Relaxed structures from a DFT study of the etch step *MoF3 + *F → MoF4(g) (the Mo is an adatom, and takes F from the terrace) on Mo(110) with 0.9 F per nm² on its terrace

They can include metastable forms and reference structures, such as a clean host or a free molecule. Learned potentials proposed many of the starting structures, and made any amorphous part.

A slab (4 F and 65 Mo atoms), relaxed in r2SCAN+rVV10 with the first 32 atoms held:
69
Lattice="10.8912 0 0 -3.6304 10.2683 0 0 0 22.5" pbc="T T F"
Mo 0.908 1.284 6
Mo 3.63 1.284 6
Mo 6.353 1.284 6
Mo 9.076 1.284 6
Mo 0 3.851 6
Mo 2.723 3.851 6
Mo 5.446 3.851 6
Mo 8.168 3.851 6
Mo -0.908 6.418 6
Mo 1.815 6.418 6
Mo 4.538 6.418 6
Mo 7.261 6.418 6
Mo -1.815 8.985 6
Mo 0.908 8.985 6
Mo 3.63 8.985 6
Mo 6.353 8.985 6
Mo 0 0 8.223
Mo 2.723 0 8.223
Mo 5.446 0 8.223
Mo 8.168 0 8.223
Mo -0.908 2.567 8.223
Mo 1.815 2.567 8.223
Mo 4.538 2.567 8.223
Mo 7.261 2.567 8.223
Mo -1.815 5.134 8.223
Mo 0.908 5.134 8.223
Mo 3.63 5.134 8.223
Mo 6.353 5.134 8.223
Mo -2.723 7.701 8.223
Mo 0 7.701 8.223
Mo 2.723 7.701 8.223
Mo 5.446 7.701 8.223
Mo 3.63 1.267 10.443
Mo -0.006 3.849 10.433
Mo 2.713 3.827 10.413
Mo 8.167 3.855 10.446
Mo 1.812 6.428 10.448
Mo 4.576 6.434 10.438
Mo 7.276 6.427 10.438
Mo 0.901 8.99 10.446
Mo 0.899 1.272 10.454
Mo 6.339 1.294 10.503
Mo 9.055 1.28 10.466
Mo 5.434 3.849 10.478
Mo -0.898 6.419 10.454
Mo -1.818 8.986 10.464
Mo 3.624 8.999 10.472
Mo 6.348 8.989 10.453
Mo 1.802 2.571 12.538
Mo 5.395 0.021 12.634
Mo 10.855 0.005 12.58
Mo 9.966 2.579 12.579
Mo 0.867 5.145 12.617
Mo 6.398 5.127 12.644
Mo -1.73 5.15 12.559
Mo 3.542 5.172 12.602
Mo -2.723 7.707 12.56
Mo 0.01 7.727 12.587
Mo 2.693 7.698 12.59
Mo 5.41 7.685 12.62
Mo 4.588 10.221 12.621
Mo -0.879 10.259 12.579
Mo 4.439 2.606 12.672
Mo 7.368 2.625 12.702
F 6.908 0.839 14.066
F 6.92 3.951 14.437
Mo 4.847 4.94 14.592
F 4.619 2.926 14.77
F 4.741 6.49 15.652

A slab (4 F and 65 Mo atoms), relaxed in r2SCAN+rVV10 with the first 32 atoms held:
69
Lattice="10.8912 0 0 -3.6304 10.2683 0 0 0 22.5" pbc="T T F"
Mo 0.908 1.284 6
Mo 3.63 1.284 6
Mo 6.353 1.284 6
Mo 9.076 1.284 6
Mo 0 3.851 6
Mo 2.723 3.851 6
Mo 5.446 3.851 6
Mo 8.168 3.851 6
Mo -0.908 6.418 6
Mo 1.815 6.418 6
Mo 4.538 6.418 6
Mo 7.261 6.418 6
Mo -1.815 8.985 6
Mo 0.908 8.985 6
Mo 3.63 8.985 6
Mo 6.353 8.985 6
Mo 0 0 8.223
Mo 2.723 0 8.223
Mo 5.446 0 8.223
Mo 8.168 0 8.223
Mo -0.908 2.567 8.223
Mo 1.815 2.567 8.223
Mo 4.538 2.567 8.223
Mo 7.261 2.567 8.223
Mo -1.815 5.134 8.223
Mo 0.908 5.134 8.223
Mo 3.63 5.134 8.223
Mo 6.353 5.134 8.223
Mo -2.723 7.701 8.223
Mo 0 7.701 8.223
Mo 2.723 7.701 8.223
Mo 5.446 7.701 8.223
Mo 3.634 1.266 10.427
Mo 9.052 1.284 10.448
Mo 2.707 3.82 10.428
Mo -0.9 6.42 10.447
Mo 1.807 6.433 10.446
Mo 4.572 6.436 10.439
Mo 7.273 6.428 10.428
Mo 0.895 1.28 10.469
Mo 6.339 1.298 10.48
Mo 5.429 3.848 10.479
Mo 8.162 3.843 10.454
Mo 0.001 3.85 10.455
Mo -1.812 8.99 10.458
Mo 0.914 8.988 10.456
Mo 3.63 8.991 10.459
Mo 6.345 8.995 10.472
Mo -1.79 5.21 12.544
Mo 2.706 0.005 12.576
Mo 8.151 0.022 12.596
Mo 1.876 2.507 12.564
Mo 9.917 2.598 12.621
Mo 3.535 5.191 12.581
Mo 6.388 5.152 12.648
Mo -2.718 7.706 12.569
Mo 0.017 7.693 12.585
Mo 2.704 7.716 12.617
Mo 5.418 7.676 12.616
Mo 7.244 10.238 12.57
Mo 1.806 10.264 12.581
Mo 4.476 2.568 12.684
Mo 7.382 2.578 12.677
Mo 0.858 5.178 12.655
F 0.607 3.383 14.043
F 6.896 3.882 14.391
Mo 4.809 4.958 14.577
F 4.55 2.964 14.788
F 4.722 6.529 15.612

A slab (4 F and 65 Mo atoms, net moment 0.8 μB), relaxed in r2SCAN+rVV10 with the first 32 atoms held:
69
Lattice="10.8912 0 0 -3.6304 10.2683 0 0 0 22.5" pbc="T T F"
Mo 0.908 1.284 6
Mo 3.63 1.284 6
Mo 6.353 1.284 6
Mo 9.076 1.284 6
Mo 0 3.851 6
Mo 2.723 3.851 6
Mo 5.446 3.851 6
Mo 8.168 3.851 6
Mo -0.908 6.418 6
Mo 1.815 6.418 6
Mo 4.538 6.418 6
Mo 7.261 6.418 6
Mo -1.815 8.985 6
Mo 0.908 8.985 6
Mo 3.63 8.985 6
Mo 6.353 8.985 6
Mo 0 0 8.223
Mo 2.723 0 8.223
Mo 5.446 0 8.223
Mo 8.168 0 8.223
Mo -0.908 2.567 8.223
Mo 1.815 2.567 8.223
Mo 4.538 2.567 8.223
Mo 7.261 2.567 8.223
Mo -1.815 5.134 8.223
Mo 0.908 5.134 8.223
Mo 3.63 5.134 8.223
Mo 6.353 5.134 8.223
Mo -2.723 7.701 8.223
Mo 0 7.701 8.223
Mo 2.723 7.701 8.223
Mo 5.446 7.701 8.223
Mo 0.916 1.284 10.447
Mo 6.335 1.282 10.44
Mo 9.082 1.278 10.441
Mo 1.807 6.417 10.446
Mo 4.532 6.423 10.441
Mo 7.279 6.42 10.439
Mo 3.632 8.981 10.446
Mo 6.351 8.989 10.447
Mo 3.626 1.288 10.451
Mo 2.738 3.839 10.474
Mo 5.455 3.824 10.474
Mo -0.015 3.862 10.473
Mo 8.159 3.877 10.474
Mo -0.903 6.413 10.451
Mo -1.811 8.986 10.462
Mo 0.903 8.983 10.463
Mo -0.841 2.534 12.547
Mo 3.563 5.168 12.548
Mo -2.707 7.713 12.543
Mo 1.799 10.257 12.545
Mo 0.021 0.011 12.586
Mo 2.728 0.02 12.591
Mo 7.302 2.482 12.615
Mo 1.857 2.559 12.592
Mo 0.865 5.143 12.591
Mo 6.311 5.219 12.615
Mo -0.005 7.682 12.592
Mo 2.701 7.691 12.585
Mo 5.413 7.746 12.575
Mo 4.57 10.223 12.574
Mo 4.557 2.601 12.764
Mo 9.056 5.101 12.764
Mo 6.804 3.849 14.609
F 7.702 2.017 14.711
F 5.908 5.683 14.711
F 4.994 2.928 14.869
F 8.613 4.771 14.867

A slab (4 F and 65 Mo atoms), relaxed in r2SCAN+rVV10 with the first 32 atoms held:
69
Lattice="10.8912 0 0 -3.6304 10.2683 0 0 0 22.5" pbc="T T F"
Mo 0.908 1.284 6
Mo 3.63 1.284 6
Mo 6.353 1.284 6
Mo 9.076 1.284 6
Mo 0 3.851 6
Mo 2.723 3.851 6
Mo 5.446 3.851 6
Mo 8.168 3.851 6
Mo -0.908 6.418 6
Mo 1.815 6.418 6
Mo 4.538 6.418 6
Mo 7.261 6.418 6
Mo -1.815 8.985 6
Mo 0.908 8.985 6
Mo 3.63 8.985 6
Mo 6.353 8.985 6
Mo 0 0 8.223
Mo 2.723 0 8.223
Mo 5.446 0 8.223
Mo 8.168 0 8.223
Mo -0.908 2.567 8.223
Mo 1.815 2.567 8.223
Mo 4.538 2.567 8.223
Mo 7.261 2.567 8.223
Mo -1.815 5.134 8.223
Mo 0.908 5.134 8.223
Mo 3.63 5.134 8.223
Mo 6.353 5.134 8.223
Mo -2.723 7.701 8.223
Mo 0 7.701 8.223
Mo 2.723 7.701 8.223
Mo 5.446 7.701 8.223
Mo -0.008 3.849 10.444
Mo 2.717 3.827 10.438
Mo 5.425 3.856 10.442
Mo 8.159 3.858 10.448
Mo -0.893 6.41 10.441
Mo 1.823 6.416 10.449
Mo 7.279 6.454 10.427
Mo 0.906 8.977 10.446
Mo 6.343 8.993 10.448
Mo 0.892 1.28 10.457
Mo 3.626 1.258 10.452
Mo 6.337 1.292 10.488
Mo 9.054 1.287 10.471
Mo 4.562 6.436 10.463
Mo -1.809 8.991 10.468
Mo 3.632 8.993 10.47
Mo -2.688 7.736 12.518
Mo 10.849 0.011 12.584
Mo 1.777 2.558 12.564
Mo 9.973 2.573 12.58
Mo -1.746 5.121 12.582
Mo 3.573 5.107 12.648
Mo 0.857 5.15 12.601
Mo 6.446 5.161 12.586
Mo 0.022 7.694 12.587
Mo 2.705 7.684 12.586
Mo 4.603 10.21 12.627
Mo -0.878 10.265 12.564
Mo 1.78 10.255 12.63
Mo 4.46 2.567 12.682
Mo 7.203 2.672 12.661
Mo 5.363 7.711 12.673
F 6.938 0.852 14.048
F 5.979 6.357 14.389
Mo 5.058 4.383 14.526
F 4.552 2.471 14.845
F 4.478 4.997 16.222

A molecule (4 F and 1 Mo atoms, net moment 2 μB), relaxed in r2SCAN+rVV10:
5
pbc="F F F"
Mo -0.001 -0.002 0
F 1.824 0.332 0.023
F -0.919 1.611 -0.042
F -0.476 -0.945 1.526
F -0.428 -0.997 -1.507

A slab (4 F and 65 Mo atoms), relaxed in r2SCAN+rVV10 with the first 32 atoms held:
69
Lattice="10.8912 0 0 -3.6304 10.2683 0 0 0 22.5" pbc="T T F"
Mo 0.908 1.284 6
Mo 3.63 1.284 6
Mo 6.353 1.284 6
Mo 9.076 1.284 6
Mo 0 3.851 6
Mo 2.723 3.851 6
Mo 5.446 3.851 6
Mo 8.168 3.851 6
Mo -0.908 6.418 6
Mo 1.815 6.418 6
Mo 4.538 6.418 6
Mo 7.261 6.418 6
Mo -1.815 8.985 6
Mo 0.908 8.985 6
Mo 3.63 8.985 6
Mo 6.353 8.985 6
Mo 0 0 8.223
Mo 2.723 0 8.223
Mo 5.446 0 8.223
Mo 8.168 0 8.223
Mo -0.908 2.567 8.223
Mo 1.815 2.567 8.223
Mo 4.538 2.567 8.223
Mo 7.261 2.567 8.223
Mo -1.815 5.134 8.223
Mo 0.908 5.134 8.223
Mo 3.63 5.134 8.223
Mo 6.353 5.134 8.223
Mo -2.723 7.701 8.223
Mo 0 7.701 8.223
Mo 2.723 7.701 8.223
Mo 5.446 7.701 8.223
Mo -0.009 3.838 10.442
Mo 1.807 6.407 10.449
Mo 3.654 9.018 10.405
Mo 0.912 1.279 10.457
Mo 3.63 1.287 10.454
Mo 6.346 1.287 10.458
Mo 9.082 1.292 10.464
Mo 2.715 3.863 10.469
Mo 5.428 3.861 10.461
Mo 8.162 3.854 10.457
Mo -0.893 6.414 10.468
Mo 4.533 6.421 10.455
Mo 7.264 6.419 10.454
Mo -1.799 8.972 10.462
Mo 0.912 8.981 10.456
Mo 6.359 8.979 10.458
Mo 5.452 0.007 12.58
Mo 1.82 2.536 12.575
Mo 9.965 2.541 12.565
Mo 4.527 2.573 12.585
Mo 7.252 2.566 12.586
Mo 0.863 5.072 12.621
Mo 6.344 5.139 12.58
Mo 9.044 5.129 12.576
Mo -2.712 7.691 12.585
Mo 2.732 7.713 12.568
Mo 5.452 7.709 12.58
Mo -0.9 10.262 12.579
Mo 4.53 10.257 12.568
Mo 7.262 10.26 12.586
Mo 3.661 5.126 12.728
Mo -0.018 7.728 12.729
F 0.863 5.076 14.723
Mo 2.03 6.711 14.707
F 3.492 5.344 14.884
F 0.259 7.642 14.886
F 2.928 7.948 15.78

A slab (4 F and 65 Mo atoms), relaxed in r2SCAN+rVV10 with the first 32 atoms held:
69
Lattice="10.8912 0 0 -3.6304 10.2683 0 0 0 22.5" pbc="T T F"
Mo 0.908 1.284 6
Mo 3.63 1.284 6
Mo 6.353 1.284 6
Mo 9.076 1.284 6
Mo 0 3.851 6
Mo 2.723 3.851 6
Mo 5.446 3.851 6
Mo 8.168 3.851 6
Mo -0.908 6.418 6
Mo 1.815 6.418 6
Mo 4.538 6.418 6
Mo 7.261 6.418 6
Mo -1.815 8.985 6
Mo 0.908 8.985 6
Mo 3.63 8.985 6
Mo 6.353 8.985 6
Mo 0 0 8.223
Mo 2.723 0 8.223
Mo 5.446 0 8.223
Mo 8.168 0 8.223
Mo -0.908 2.567 8.223
Mo 1.815 2.567 8.223
Mo 4.538 2.567 8.223
Mo 7.261 2.567 8.223
Mo -1.815 5.134 8.223
Mo 0.908 5.134 8.223
Mo 3.63 5.134 8.223
Mo 6.353 5.134 8.223
Mo -2.723 7.701 8.223
Mo 0 7.701 8.223
Mo 2.723 7.701 8.223
Mo 5.446 7.701 8.223
Mo 2.7 3.819 10.425
Mo 4.538 6.418 10.44
Mo 6.376 9.017 10.425
Mo 0.908 1.284 10.467
Mo 3.642 1.273 10.455
Mo 6.353 1.284 10.453
Mo 9.065 1.294 10.455
Mo -0.014 3.858 10.455
Mo 5.426 3.865 10.469
Mo 8.147 3.866 10.458
Mo -0.908 6.418 10.453
Mo 1.836 6.404 10.469
Mo 7.24 6.431 10.469
Mo -1.801 8.978 10.455
Mo 0.929 8.97 10.458
Mo 3.65 8.97 10.469
Mo 0.016 0.022 12.547
Mo 1.8 2.545 12.548
Mo 8.163 0.05 12.574
Mo 4.545 2.517 12.574
Mo 7.247 2.579 12.578
Mo 9.967 2.578 12.586
Mo 3.564 5.041 12.643
Mo 0.859 5.123 12.574
Mo 9.062 5.142 12.578
Mo -2.673 7.712 12.574
Mo 0.014 7.694 12.578
Mo 5.512 7.795 12.643
Mo -0.892 10.257 12.586
Mo 1.828 10.257 12.578
Mo 6.337 5.145 12.706
Mo 2.739 7.69 12.707
Mo 4.537 6.419 14.594
F 3.39 4.793 14.802
F 5.688 8.041 14.802
F 6.153 5.275 14.878
F 2.92 7.561 14.879

A slab (4 F and 65 Mo atoms), relaxed in r2SCAN+rVV10 with the first 32 atoms held:
69
Lattice="10.8912 0 0 -3.6304 10.2683 0 0 0 22.5" pbc="T T F"
Mo 0.908 1.284 6
Mo 3.63 1.284 6
Mo 6.353 1.284 6
Mo 9.076 1.284 6
Mo 0 3.851 6
Mo 2.723 3.851 6
Mo 5.446 3.851 6
Mo 8.168 3.851 6
Mo -0.908 6.418 6
Mo 1.815 6.418 6
Mo 4.538 6.418 6
Mo 7.261 6.418 6
Mo -1.815 8.985 6
Mo 0.908 8.985 6
Mo 3.63 8.985 6
Mo 6.353 8.985 6
Mo 0 0 8.223
Mo 2.723 0 8.223
Mo 5.446 0 8.223
Mo 8.168 0 8.223
Mo -0.908 2.567 8.223
Mo 1.815 2.567 8.223
Mo 4.538 2.567 8.223
Mo 7.261 2.567 8.223
Mo -1.815 5.134 8.223
Mo 0.908 5.134 8.223
Mo 3.63 5.134 8.223
Mo 6.353 5.134 8.223
Mo -2.723 7.701 8.223
Mo 0 7.701 8.223
Mo 2.723 7.701 8.223
Mo 5.446 7.701 8.223
Mo 0.885 1.251 10.425
Mo 2.723 3.851 10.44
Mo 4.561 6.449 10.424
Mo 3.611 1.298 10.469
Mo 6.332 1.298 10.458
Mo 9.062 1.291 10.455
Mo 0.021 3.837 10.468
Mo 5.425 3.864 10.469
Mo 8.168 3.85 10.453
Mo -0.886 6.402 10.458
Mo 1.835 6.403 10.469
Mo 7.275 6.41 10.455
Mo -1.804 8.974 10.455
Mo 0.908 8.985 10.453
Mo 3.619 8.996 10.455
Mo 6.353 8.985 10.467
Mo 5.461 7.724 12.547
Mo 7.245 10.246 12.547
Mo 5.432 0.012 12.578
Mo 8.152 0.01 12.585
Mo 1.749 2.473 12.643
Mo 7.247 2.573 12.578
Mo 9.934 2.557 12.574
Mo -1.801 5.126 12.578
Mo 6.402 5.146 12.574
Mo 3.698 5.228 12.642
Mo -2.706 7.69 12.586
Mo 0.014 7.689 12.579
Mo 2.716 7.752 12.574
Mo -0.902 10.218 12.574
Mo 4.521 2.577 12.708
Mo 0.924 5.123 12.707
Mo 2.723 3.85 14.593
F 1.572 2.229 14.803
F 3.866 5.479 14.802
F 4.34 2.71 14.882
F 1.106 4.993 14.878
